Relaxed structures: amorphous Fe74B14Co12

A learned potential made each cell by melting and quenching, and DFT then relaxed it at 0 K.

A cell of the glass, with its volume free (14 B, 12 Co and 74 Fe atoms), relaxed in r2SCAN:
100
Lattice="10.3116 0 0 0 10.3116 0 0 0 10.3116" pbc="T T T"
Fe 4.749 7.552 0.156
Fe 6.101 5.352 0.339
Fe 8.676 9.486 0.599
Fe 7.349 7.5 0.668
Fe 0.85 4.838 0.793
Fe 3.649 5.414 0.943
Fe 2.765 2.889 1.002
Fe 0.894 8.939 0.952
Fe 6.019 9.675 1.049
Fe 4.559 1.321 1.055
Co 3.39 9.118 1.165
Fe 7.179 3.336 1.336
Fe 8.853 5.618 1.266
B 9.325 7.765 1.53
B 0.077 0.345 1.865
B 9.367 3.729 1.913
Fe 0.657 2.527 2.004
Fe 2.158 0.507 2.095
Fe 8.555 1.25 2.076
Fe 0.774 6.826 2.234
Fe 4.866 3.628 2.25
Fe 3.137 7.179 2.41
Fe 6.583 5.67 2.591
Fe 5.438 7.81 2.597
Fe 6.261 1.319 2.907
Co 2.537 4.48 2.858
Fe 7.506 9.091 2.897
B 8.274 4.577 2.96
Co 9.85 9.127 3.127
Fe 4.364 9.948 3.151
Fe 8.578 6.873 3.257
Fe 3.324 1.984 3.51
Fe 0.123 4.889 3.456
Fe 1.874 8.752 3.544
Co 0.547 0.965 3.816
Fe 9.036 2.826 3.816
Co 4.631 5.785 3.785
Co 6.612 3.53 3.874
Fe 8.214 0.51 4.592
Fe 1.505 3.263 4.642
Fe 2.384 6.131 4.589
Fe 0.192 7.261 4.703
Fe 4.354 3.783 4.844
Fe 6.461 6.951 4.755
Fe 6.08 9.588 4.804
Fe 8.405 5.226 4.981
Co 2.886 10.294 4.975
Co 5.473 1.573 5.178
Fe 4.117 8.101 5.183
Fe 8.446 8.295 5.318
B 6.261 4.795 5.407
B 9.828 3.773 5.462
B 1.421 1.348 5.635
B 1.944 8.201 5.589
Fe 0.454 9.689 5.585
Fe 9.721 1.754 5.906
Fe 7.609 3.09 6.086
Fe 0.543 5.397 6.143
Fe 3.301 1.958 6.289
B 9.166 6.693 6.356
Fe 4.941 6.021 6.537
Fe 2.906 4.524 6.599
Fe 6.452 8.281 6.76
Fe 4.771 10.158 6.857
Fe 1.026 3.147 6.986
Fe 7.369 5.716 7.023
Co 2.635 6.813 6.982
Fe 8.875 9.945 6.957
Fe 6.966 1 7.237
Fe 5.304 3.574 7.159
Fe 0.478 7.719 7.267
Fe 2.477 9.294 7.39
Co 9.29 4.054 7.56
Fe 1.17 0.966 7.719
B 9.594 6.083 7.942
Fe 4.377 8.005 7.992
B 3.258 0.806 8.082
Fe 9.159 1.783 8.256
Fe 8.477 7.926 8.35
Co 5.101 1.583 8.544
Fe 3.045 2.9 8.478
B 6.009 4.931 8.59
Fe 1.269 5.379 8.593
Fe 7.184 3.265 8.745
Fe 3.969 5.543 8.789
Fe 6.27 6.914 8.764
Fe 0.203 9.432 8.883
Fe 6.531 9.355 8.957
B 8.49 10.239 9.004
Fe 8.21 5.419 9.352
Fe 0.903 2.991 9.482
Fe 2.313 7.759 9.534
Fe 4.262 9.876 9.478
Fe 2.186 0.644 9.944
B 2.597 4.328 9.865
Fe 10.104 7.052 9.94
Fe 4.924 3.451 9.969
Fe 7.116 1.225 10.136
Fe 10.074 1.005 10.297
Co 9.086 3.283 10.262

A cell of the glass, with its volume free (14 B, 12 Co and 74 Fe atoms), relaxed in r2SCAN:
100
Lattice="10.3046 0 0 0 10.3046 0 0 0 10.3046" pbc="T T T"
Fe 5.834 3.143 0.105
Fe 5.253 9.486 0.265
B 7.782 2.547 0.396
Fe 1.18 1.817 0.497
Fe 7.653 4.829 0.493
Fe 9.627 3.358 0.671
Fe 3.864 4.644 0.739
Fe 7.13 7.243 0.748
B 0.677 7.895 0.742
Fe 4.566 6.93 0.86
Fe 2.654 8.421 0.949
Fe 9.149 8.867 0.995
Fe 3.554 2.27 1.051
Fe 9.583 6.325 1.087
Co 8.513 0.968 1.454
Co 5.986 1.215 1.496
Fe 1.956 6.155 1.536
Fe 0.873 10.028 1.583
Fe 1.345 3.888 1.95
B 5.182 3.161 2.04
B 5.037 8.552 2.005
Fe 7.084 9.377 2.045
Fe 3.464 10.261 2.119
Fe 5.761 5.08 2.198
B 7.72 5.805 2.265
Fe 7.376 3.16 2.41
B 3.797 5.848 2.569
Fe 9.463 4.638 2.835
Fe 0.681 7.785 2.906
Fe 2.137 1.797 2.988
Fe 9.929 1.964 3
Fe 3.509 3.874 3.148
Co 6.212 7.277 3.166
Fe 8.555 7.41 3.22
Fe 3.518 7.797 3.173
Fe 9.193 9.768 3.271
Fe 4.656 1.709 3.403
Co 5.39 9.758 3.553
Fe 7.299 1.153 3.814
Fe 1.091 10.05 3.915
Fe 2.117 5.78 4.026
Fe 7.363 5.121 4.213
Fe 0.904 3.689 4.351
Fe 4.779 5.536 4.516
Fe 3.295 0.182 4.71
B 1.15 1.561 4.75
Co 8.549 3.118 4.819
Fe 5.716 3.166 4.849
Fe 9.918 5.884 4.797
Fe 7.442 9.144 4.88
Fe 2.168 8.29 4.999
Fe 4.985 8.028 5.121
Fe 9.346 0.811 5.326
Fe 3.028 2.643 5.292
Co 9.931 8.467 5.384
Fe 5.478 0.579 5.752
B 1.171 6.707 5.797
Fe 7.769 6.845 5.751
B 7.15 1.96 5.901
Fe 3.21 6.439 6.143
Fe 1.386 0.106 6.313
Fe 0.649 2.487 6.453
Fe 6.982 4.194 6.589
Fe 9.315 4.508 6.749
Fe 3.683 9.209 6.657
Fe 5.599 6.079 6.796
Fe 4.164 4.07 6.867
Fe 6.32 8.444 7.007
Co 7.498 0.154 7.146
Co 8.665 2.131 7.229
Fe 1.437 5.036 7.216
Fe 9.907 6.805 7.166
B 8.381 8.265 7.226
Fe 3.517 1.411 7.295
B 4.398 7.532 7.449
Fe 1.612 8.017 7.436
Fe 9.79 9.755 7.532
Fe 5.858 2.313 7.707
B 2.19 3.102 7.676
B 2.519 9.929 8.085
Fe 7.683 6.368 8.337
Fe 5.145 10.121 8.29
Co 1.419 1.275 8.475
Fe 0.082 3.096 8.646
Fe 3.566 5.901 8.721
Fe 7.94 3.567 8.842
Fe 5.714 4.83 8.86
Co 3.74 3.083 9.039
Co 5.62 7.445 9.078
Co 3.438 8.369 9.073
Fe 9.772 5.282 9.18
Fe 9.574 7.851 9.225
Fe 7.503 9.035 9.192
Fe 6.951 1.049 9.516
Fe 1.447 6.716 9.462
Fe 1.052 9.409 9.548
Fe 9.341 0.902 9.554
B 4.913 1.402 9.735
Fe 1.778 4.209 9.812
Fe 3.118 0.379 9.948

A cell of the glass, with its volume free (14 B, 12 Co and 74 Fe atoms), relaxed in r2SCAN:
100
Lattice="10.2956 0 0 0 10.2956 0 0 0 10.2956" pbc="T T T"
Co 6.157 9.912 0.11
Fe 5.325 6.102 0.167
Fe 3.959 9.103 0.411
Fe 4.567 1.476 0.471
B 2.761 2.53 0.486
Fe 1.872 0.658 0.821
Fe 2.951 6.757 0.756
Fe 9.787 4.314 0.88
Fe 9.638 1.589 0.985
Fe 8.206 6.296 1.094
Fe 0.363 6.793 1.179
Fe 3.72 4.2 1.252
Fe 7.667 3.319 1.535
Fe 1.274 3.001 1.747
Fe 8.036 8.763 1.685
Co 7.596 0.787 1.83
Fe 0.151 9.519 1.83
Co 5.898 7.695 1.967
Fe 6.303 5.208 2.182
B 3.886 8.124 2.235
Fe 5.343 10.139 2.334
Fe 1.563 5.201 2.425
Fe 3.272 1.794 2.578
Fe 5.411 2.854 2.637
Fe 4.092 6.095 2.798
Fe 2.776 9.84 2.836
Fe 9.139 5.24 3.036
B 7.63 6.899 3.014
Fe 1.898 7.689 2.987
Co 0.764 1.165 3.111
Fe 9.261 2.757 3.366
Fe 9.449 7.942 3.449
Co 2.949 3.849 3.656
B 0.463 6.36 3.695
B 1.13 3.093 3.806
Fe 6.935 1.476 3.853
Fe 7.061 8.869 3.929
Fe 9.01 0.221 3.976
Fe 7.156 4 4.123
Fe 4.451 8.296 4.246
Co 6.1 6.494 4.274
Fe 4.72 0.539 4.466
B 4.102 2.506 4.594
Fe 0.923 9.511 4.612
Fe 4.874 4.564 4.727
Fe 2.576 5.992 4.69
Fe 2.281 1.435 4.886
B 8.962 4.129 4.96
Fe 0.531 4.839 5.1
Fe 8.426 6.339 5.095
B 3.098 9.809 5.108
Fe 0.412 7.343 5.478
Fe 0.199 2.578 5.568
Co 5.816 2.579 5.662
Fe 8.176 2.352 5.89
Fe 2.628 7.978 5.869
Fe 8.713 8.868 5.91
Fe 6.756 0.255 6.014
Fe 2.655 3.795 6.106
Fe 6.428 7.872 6.066
Fe 4.337 6.319 6.437
Fe 10.069 0.386 6.491
Co 3.9 1.387 6.597
Fe 6.629 5.292 6.56
Fe 4.548 9.307 6.79
B 10.152 6.012 6.929
Fe 8.839 4.472 7.004
Fe 2.037 9.899 6.984
Fe 1.927 6.03 7.249
Fe 4.706 3.753 7.309
Co 1.665 1.825 7.365
B 9.943 2.239 7.638
Fe 8.341 7.13 7.585
Fe 0.78 4.027 7.75
Fe 0.572 8.041 7.789
Fe 8.274 1.012 7.984
Fe 6.884 3.263 7.98
Fe 6.964 9.295 8.029
B 9.113 9.264 8.03
Fe 5.622 7.182 8.225
Fe 5.498 1.157 8.307
B 5.659 5.116 8.473
Fe 3.244 7.958 8.507
Co 3.29 2.875 8.844
Fe 3.605 5.45 8.899
B 4.978 9.259 8.852
Fe 0.363 0.182 9.016
Fe 3.151 0.397 8.957
Fe 10.044 5.826 9.052
Fe 8.946 3.115 9.246
Fe 7.567 5.411 9.219
B 1.632 6.746 9.341
Fe 0.99 2.409 9.611
Fe 7.05 7.826 9.93
Fe 9.494 8.111 9.856
Fe 5.55 3.645 10.042
Co 8.469 10.169 9.996
Co 7.07 1.866 10.051
Fe 1.697 4.713 10.137
Fe 1.611 8.703 10.239

A cell of the glass, with its volume free (14 B, 12 Co and 74 Fe atoms), relaxed in r2SCAN:
100
Lattice="10.3041 0 0 0 10.3041 0 0 0 10.3041" pbc="T T T"
Fe 5.375 6.127 -0.001
B 6.318 1.106 0.164
Fe 3.096 5.88 0.417
Co 2.409 0.317 0.579
Fe 8.641 0.812 0.905
Fe 4.519 1.925 0.935
Fe 2.535 3.565 0.944
Fe 5.873 8.241 0.942
B 0.392 3.627 1.033
Fe 7.06 2.732 1.315
Fe 8.848 4.877 1.352
Fe 0.278 9.482 1.38
Fe 0.967 5.544 1.468
Fe 0.758 1.577 1.629
Fe 9.685 7.19 1.637
Fe 4.94 4.338 1.722
Fe 8.069 8.901 1.845
Fe 2.043 7.793 1.868
Fe 6.166 0.193 2.013
Fe 4.016 9.262 2.005
Fe 4.357 6.864 2.114
Fe 6.972 6.247 2.228
Fe 9.213 2.79 2.401
Fe 2.918 2.324 2.767
B 4.249 0.754 2.912
Co 2.904 5.24 3.007
Co 0.961 3.792 3.068
Fe 2.138 10.242 3.097
Fe 7.125 4.076 3.342
Fe 7.515 1.506 3.439
Fe 5.322 2.426 3.409
Fe 5.989 8.074 3.545
Fe 9.689 0.283 3.588
Co 0.59 8.507 3.739
Fe 9.212 5.177 3.787
Fe 8.59 7.631 3.793
B 7.535 9.677 3.782
Co 0.995 6.307 3.944
Fe 4.954 5.784 4.161
Fe 3.232 8.026 4.232
Fe 1.293 1.82 4.433
Fe 5.547 10.263 4.428
B 3.568 1.229 4.536
Fe 9.349 2.683 4.795
Fe 3.391 3.569 4.807
B 5.544 3.932 4.793
Fe 0.91 4.234 5.415
Fe 7.145 6.003 5.357
Fe 7.934 0.71 5.548
Fe 1.769 9.858 5.487
Fe 2.855 6.079 5.628
Fe 7.341 8.564 5.624
Co 7.244 3.379 5.659
B 1.24 7.75 5.672
Co 9.642 9.062 5.668
B 8.977 4.533 5.835
Fe 5.275 1.99 5.882
Fe 9.673 6.595 5.934
Fe 5.108 7.514 6.171
Fe 4.053 10.087 6.196
Fe 0.132 0.972 6.462
Fe 2.745 1.824 6.537
Fe 4.852 4.782 6.483
Fe 2.849 8.192 7.034
B 6.999 1.611 7.105
Co 8.862 2.576 7.235
Fe 6.222 9.923 7.246
Fe 2.529 4.221 7.273
B 4.191 3.029 7.428
Fe 1.257 6.439 7.512
Fe 10.234 4.513 7.552
Co 8.06 5.122 7.621
Fe 7.995 7.653 7.749
Co 0.503 8.813 7.652
Fe 8.621 10.193 7.727
Fe 6.306 3.428 7.88
Co 0.939 2.493 8.02
Co 6.047 5.948 8.043
B 4.24 9.501 8.134
Fe 2.375 0.039 8.222
Fe 3.651 6.267 8.251
Fe 5.014 1.368 8.359
Fe 5.586 8.05 8.728
Fe 7.598 1.783 9.086
Fe 2.933 2.204 9.171
Fe 4.391 4.11 9.294
Fe 0.122 0.729 9.397
Fe 1.466 4.634 9.417
Fe 9.558 5.875 9.499
Fe 9.453 8.642 9.717
B 1.26 9.302 9.72
Fe 9.359 3.088 9.845
Fe 1.183 7.217 9.837
Fe 3.279 8.314 9.828
Fe 7.237 9.6 9.756
B 5.887 2.756 9.873
Fe 7.181 4.474 9.916
B 1.093 2.54 10.083
Fe 4.765 10.093 10.056
Fe 7.651 7.042 10.181
